Relaxed structures from a DFT study of these cases:
- a Si dangling bond (backed by two N and one O) with added F near the interface of Si4O5N2 on Si(001)
- a Si dangling bond (backed by two N and one O) near the interface of Si4O5N2 on Si(001)

They can include metastable forms and reference structures, such as a clean host or a free molecule. Learned potentials proposed many of the starting structures, and made any amorphous part.

A periodic cell (FH5N22O54Si154), relaxed in r2SCAN:
236
Lattice="11.5491 0 0 0 11.5491 0 -0.5436 -0.5228 28.8671" pbc="T T T"
O 10.894 7.198 0.188
O 0.382 11.303 0.317
O 3.29 11.271 0.359
Si 10.287 11.386 0.502
Si 2.178 3.474 0.576
Si 9.266 3.79 0.558
O 5.098 5.965 0.59
Si 4.537 7.481 0.68
Si 4.931 11.188 0.662
Si 5.139 3.211 0.761
Si 9.451 7.382 1.021
Si 2.24 7.542 1.022
Si 1.828 11.301 1.14
Si 9.55 1.754 1.817
O 5.521 8.001 1.876
Si 9.54 9.532 1.949
Si 5.426 5.153 2.014
Si 1.781 5.457 1.986
Si 5.472 1.424 2.127
Si 1.831 1.794 2.221
Si 9.355 5.452 2.236
Si 5.52 9.599 2.307
Si 1.804 9.375 2.395
Si 7.571 1.694 3.257
Si 11.349 1.84 3.406
Si 11.397 5.514 3.409
Si 7.357 5.552 3.402
Si 7.611 9.61 3.388
Si 3.626 5.516 3.494
Si 11.32 9.427 3.513
Si 3.691 1.703 3.623
Si 3.677 9.532 3.754
Si 7.493 3.619 4.737
Si 7.493 7.566 4.692
Si 11.353 7.463 4.796
Si 11.361 11.429 4.774
Si 7.58 11.455 4.806
Si 3.696 3.66 4.92
Si 11.38 3.68 4.861
Si 3.698 7.474 4.867
Si 3.643 11.429 5.048
Si 9.408 7.506 6.125
Si 1.746 3.674 6.242
Si 5.648 3.66 6.221
Si 9.417 3.687 6.163
Si 1.737 7.519 6.17
Si 5.645 7.537 6.18
Si 1.668 11.43 6.244
Si 5.664 11.419 6.216
Si 9.477 11.433 6.183
Si 9.433 5.619 7.543
Si 1.724 9.467 7.513
Si 5.635 9.474 7.541
Si 9.455 9.466 7.492
Si 1.731 1.772 7.612
Si 5.641 1.759 7.598
Si 9.466 1.782 7.569
Si 1.758 5.632 7.574
Si 5.67 5.619 7.561
Si 3.665 9.508 8.849
Si 3.692 1.762 8.917
Si 7.557 1.767 8.949
Si 3.714 5.644 8.912
Si 11.374 5.649 8.924
Si 7.558 9.496 8.905
Si 11.376 9.488 8.878
Si 11.377 1.78 8.961
Si 7.56 5.641 8.965
Si 3.687 7.622 10.235
Si -0.143 -0.171 10.302
Si 3.684 -0.158 10.271
Si 7.559 -0.151 10.323
Si -0.128 3.713 10.28
Si 3.708 3.691 10.256
Si 7.567 3.691 10.289
Si -0.161 7.615 10.269
Si 7.566 7.606 10.296
Si 1.804 3.668 11.646
Si 5.625 3.715 11.617
Si 9.507 3.701 11.613
Si 1.775 7.582 11.624
Si 5.603 7.693 11.603
Si 1.797 -0.167 11.68
Si 5.59 -0.135 11.65
Si 9.502 -0.137 11.685
Si 9.495 7.681 11.662
Si 5.552 5.728 12.834
Si 9.526 5.679 12.844
Si 1.783 5.626 12.934
Si 5.623 1.79 12.998
Si 9.595 1.801 13.013
Si 1.805 1.747 13.069
Si 1.822 9.466 13.067
Si 5.641 9.565 13.111
Si 9.47 9.575 13.161
Si 7.538 5.886 14.003
Si 7.617 1.839 14.244
Si -0.157 5.534 14.246
Si 3.702 5.669 14.29
Si 3.745 1.815 14.442
Si -0.083 1.734 14.508
Si 3.734 9.382 14.506
Si -0.083 9.489 14.452
Si 7.519 9.732 14.597
Si 7.452 3.942 15.189
Si -0.102 7.439 15.572
Si 7.494 7.61 15.611
Si 3.616 3.814 15.735
Si 3.723 -0.169 15.765
Si -0.141 3.717 15.807
Si 0.024 -0.21 15.94
Si 3.759 7.424 15.894
Si 7.853 0.269 16.002
Si 9.217 4.013 16.643
Si 5.691 4.277 16.687
Si 9.465 7.214 16.776
Si 5.796 6.67 16.966
Si 1.701 6.957 16.983
H 1.983 1.736 17.117
Si 1.755 4.461 17.134
Si 1.946 0.248 17.262
N 6.719 0.81 17.33
Si 5.364 -0.173 17.401
N 9.276 5.555 17.373
Si 9.787 -0.028 17.482
O 8.614 2.862 17.665
O 6.023 3.351 18.04
Si 7.22 2.262 18.223
O 1.422 7.957 18.26
N 9.615 7.761 18.428
O 9.224 10.335 18.445
O 10.289 1.114 18.543
O 6.203 6.91 18.529
O 1.964 3.87 18.643
O 5.048 10.535 18.714
Si 9.582 6.121 18.943
O 11.032 5.621 19.439
Si 9.164 9.046 19.438
Si 1.817 0.104 19.682
O 7.516 1.917 19.739
Si 1.656 8.543 19.752
O 3.251 8.881 19.813
N 0.966 1.662 19.943
Si 7 7.074 19.937
N 0.936 10.126 20.036
Si 10.82 1.437 20.061
N 8.38 5.976 20.125
N 7.587 8.71 20.051
Si 4.195 10.17 20.12
Si 1.799 3.233 20.154
N 3.308 0.001 20.543
O 1.153 7.293 20.725
O 10.09 2.662 20.828
Si 4.909 3.379 20.769
Si 0.284 5.876 20.831
O 10.12 9.183 20.782
O 7.285 -0.326 20.948
N 3.252 2.864 20.904
O 10.511 0.164 21.01
O 1.134 4.495 21.005
H 6.002 6.838 20.974
Si 6.936 1.245 21.113
N 5.345 1.736 21.219
O 5.259 9.66 21.204
Si 6.88 9.714 21.248
Si -0.302 10.289 21.221
Si 8.91 5.672 21.734
Si 3.604 1.351 21.751
N 10.609 5.958 22.04
Si 9.212 2.711 22.218
O 8.556 4.183 22.23
F 2.005 1.157 22.296
O 7.959 1.711 22.278
O 7.978 6.67 22.584
O 7.344 9.241 22.73
O 0.346 10.285 22.709
O 4.102 1.38 23.363
O 5.585 7.426 23.413
Si 7.176 7.781 23.406
O 10.117 2.394 23.512
H 1.203 4.747 23.667
Si 10.868 6.138 23.735
O 10.679 7.703 24.122
Si 0.926 10.808 24.167
N 0.782 5.433 24.283
O 2.468 -0.322 24.419
H 7.037 4.316 24.351
O 3.178 8.062 24.376
O 9.584 5.465 24.48
O 0.022 0.511 24.644
Si 4.652 7.483 24.732
Si 3.594 0.797 24.775
Si 10.434 1.619 24.895
N 7.785 7.677 24.995
N 7.061 4.896 25.178
N 0.802 9.407 25.154
O 4.553 5.987 25.395
Si 8.337 6.014 25.356
Si 10.838 8.697 25.392
O 4.858 0.071 25.484
O 9.737 9.866 25.474
O 9.148 0.871 25.554
Si 2.134 8.454 25.577
O 3.077 1.908 25.875
O 10.914 2.748 25.941
Si 1.302 5.482 25.933
N 5.336 8.566 25.878
Si 7.019 8.768 26.103
N 7.245 10.482 26.086
Si 5.688 5.095 26.17
O 1.767 7.003 26.222
O 2.421 4.373 26.325
Si 8.861 10.987 26.253
Si 5.895 -0.166 26.694
O 2.894 9.303 26.717
N 5.068 3.607 26.758
O 10.827 7.856 26.771
Si 3.375 3.172 26.874
N -0.029 5.189 26.999
N 8.832 6.073 26.98
Si 4.399 9.052 27.214
O 6.451 1.237 27.295
Si -0.447 3.551 27.318
O 6.254 5.964 27.436
Si 10.426 6.435 27.445
O 7.416 8.309 27.618
O 9.217 11.034 27.843
Si 6.046 2.699 27.897
N 5.075 10.469 27.937
Si 7.587 6.716 27.98
O 0.662 2.736 28.16
O 9.857 3.547 28.319
O 4.35 7.839 28.263
O 7.394 3.386 28.475
H 1.184 7.283 28.535
N 3.152 2.861 28.616
